Relaxed surfaces of TiV3O (P4/mmm)

Miller indices refer to the conventional cell with roughly a = 3.0 Å, c = 7.0 Å. A slab's termination, or an adsorbate's site, needn't be the most stable one. Unless it was free, the lattice is the bulk crystal's, which may come from another functional.

A (102) slab (6 O, 6 Ti and 18 V atoms), relaxed in PBEsol with the first 10 atoms held:
30
Lattice="2.9768 0 0 0 8.9289 0 0 0 27.1037" pbc="T T F"
V 1.488 7.46 11.787
Ti 0 0.989 11.989
V 0 5.454 11.989
V 1.488 3.447 12.191
O 1.488 8.926 13.098
V 1.488 5.475 14.005
V 0 3.469 14.207
Ti 0 7.933 14.207
V 1.488 1.463 14.41
O 1.488 6.941 15.317
V 1.488 2.454 7.337
V 0 0.611 7.696
V 1.488 7.43 7.731
Ti 0 5.175 7.751
O 1.488 3.932 8.602
V 1.488 0.533 9.591
Ti 0 2.944 9.732
V 0 7.441 9.759
V 1.488 5.401 9.977
O 1.488 1.993 10.885
V 1.488 3.523 16.209
V 0 1.489 16.468
Ti 0 5.986 16.451
V 1.488 8.398 16.607
O 1.488 4.951 17.579
V 1.488 1.394 18.497
V 0 8.252 18.511
Ti 0 3.745 18.598
V 1.488 6.443 18.824
O 1.488 3.027 19.539

A (102) slab (12 O, 12 Ti and 36 V atoms), relaxed in PBEsol with the first 22 atoms held:
60
Lattice="2.9768 0 0 0 17.8579 0 0 0 28.0109" pbc="T T F"
O 1.488 3.967 11.787
O 1.488 12.896 11.787
V 1.488 0.516 12.694
V 1.488 9.445 12.694
Ti 0 2.974 12.896
V 0 7.439 12.896
Ti 0 11.903 12.896
V 0 16.368 12.896
V 1.488 5.432 13.098
V 1.488 14.361 13.098
O 1.488 1.982 14.005
O 1.488 10.911 14.005
V 1.488 7.46 14.913
V 1.488 16.389 14.913
Ti 0 0.989 15.115
V 0 5.454 15.115
Ti 0 9.918 15.115
V 0 14.383 15.115
V 1.488 3.447 15.317
V 1.488 12.376 15.317
O 1.488 8.926 16.224
O 1.488 17.855 16.224
O 1.488 16.81 7.564
V 1.488 4.517 8.214
V 1.488 13.324 8.302
Ti 0 16.077 8.507
V 1.488 0.577 8.6
V 0 2.699 8.618
V 1.488 9.415 8.639
V 0 11.476 8.58
Ti 0 7.167 8.656
O 1.488 5.938 9.525
O 1.488 14.862 9.508
V 1.488 2.513 10.492
V 1.488 11.435 10.497
V 0 0.484 10.627
Ti 0 4.937 10.647
Ti 0 13.839 10.643
V 0 9.426 10.673
V 1.488 7.396 10.894
V 1.488 16.301 10.885
V 1.488 5.496 17.117
V 1.488 14.45 17.126
V 0 3.467 17.338
Ti 0 7.955 17.364
V 0 12.409 17.383
Ti 0 16.911 17.368
V 1.488 1.458 17.513
V 1.488 10.38 17.519
O 1.488 6.955 18.486
O 1.488 15.889 18.503
V 0 1.417 19.431
V 1.488 3.477 19.372
Ti 0 5.726 19.354
V 0 10.194 19.393
V 1.488 12.316 19.41
Ti 0 14.674 19.504
V 1.488 17.426 19.708
V 1.488 8.376 19.797
O 1.488 13.94 20.447

A (103) slab (6 O, 6 Ti and 18 V atoms), relaxed in PBEsol with the first 11 atoms held:
30
Lattice="2.9768 0 0 0 11.137 0 0 0 26.9488" pbc="T T F"
Ti 0 10.339 11.595
V 1.488 1.57 12.283
V 0 3.577 12.484
O 1.488 9.145 12.484
V 1.488 5.583 12.686
Ti 0 7.952 13.374
V 1.488 10.32 14.061
V 0 1.19 14.263
O 1.488 6.758 14.263
V 1.488 3.196 14.465
Ti 0 5.565 15.152
V 1.488 0.876 7.776
Ti 0 3.981 8.513
O 1.488 2.574 8.839
V 1.488 10.513 9.048
Ti 0 1.59 9.947
V 1.488 3.935 10.512
O 1.488 0.345 10.723
V 0 6.065 10.75
V 1.488 8.052 10.837
V 1.488 7.942 15.812
O 1.488 4.369 16.02
V 0 9.984 16.02
V 1.488 0.826 16.294
Ti 0 3.208 16.928
V 1.488 5.523 17.575
V 0 7.525 17.583
O 1.488 2.063 17.762
V 1.488 3.177 19.285
V 0 4.941 19.332

A (001) slab (4 O, 4 Ti and 12 V atoms), relaxed in PBEsol with the first 6 atoms held:
20
Lattice="4.2098 0 0 0 4.2098 0 0 0 28.0087" pbc="T T F"
V 2.105 0 12.644
V 0 2.105 12.644
V 0 0 14.004
V 2.105 2.105 14.004
V 2.105 0 15.365
V 0 2.105 15.365
V 0 0 7.597
V 2.105 0 8.726
V 0 2.105 8.726
Ti 0 0 10.612
O 2.105 0 10.665
O 0 2.105 10.665
Ti 2.105 2.105 10.759
Ti 0 0 17.25
O 2.105 0 17.344
O 0 2.105 17.344
Ti 2.105 2.105 17.397
V 2.105 0 19.283
V 0 2.105 19.283
V 2.105 2.105 20.412
